Relaxed crystal structures

LaTeBr (P4/nmm), relaxed in r2SCAN+rVV10:
{"group": "P4/nmm", "origin": 2, "cell": {"a": 4.662, "c": 8.423}, "sites": [["La", "2c", 0.25, 0.25, 0.2531], ["Te", "2c", 0.25, 0.25, 0.6392], ["Br", "2a", 0.75, 0.25, 0]]}

YTeCl (P4/nmm), relaxed in r2SCAN+rVV10:
{"group": "P4/nmm", "origin": 2, "cell": {"a": 4.347, "c": 7.989}, "sites": [["Y", "2c", 0.25, 0.25, 0.238], ["Te", "2c", 0.25, 0.25, 0.6342], ["Cl", "2a", 0.75, 0.25, 0]]}

AcTeI (P4/nmm), relaxed in r2SCAN+rVV10:
{"group": "P4/nmm", "origin": 2, "cell": {"a": 4.996, "c": 8.853}, "sites": [["Ac", "2c", 0.25, 0.25, 0.2691], ["Te", "2c", 0.25, 0.25, 0.6426], ["I", "2a", 0.75, 0.25, 0]]}

BiTeCl (P4/nmm), relaxed in r2SCAN+rVV10:
{"group": "P4/nmm", "origin": 2, "cell": {"a": 4.484, "c": 8.083}, "sites": [["Bi", "2c", 0.25, 0.25, 0.253], ["Te", "2c", 0.25, 0.25, 0.6372], ["Cl", "2a", 0.75, 0.25, 0]]}
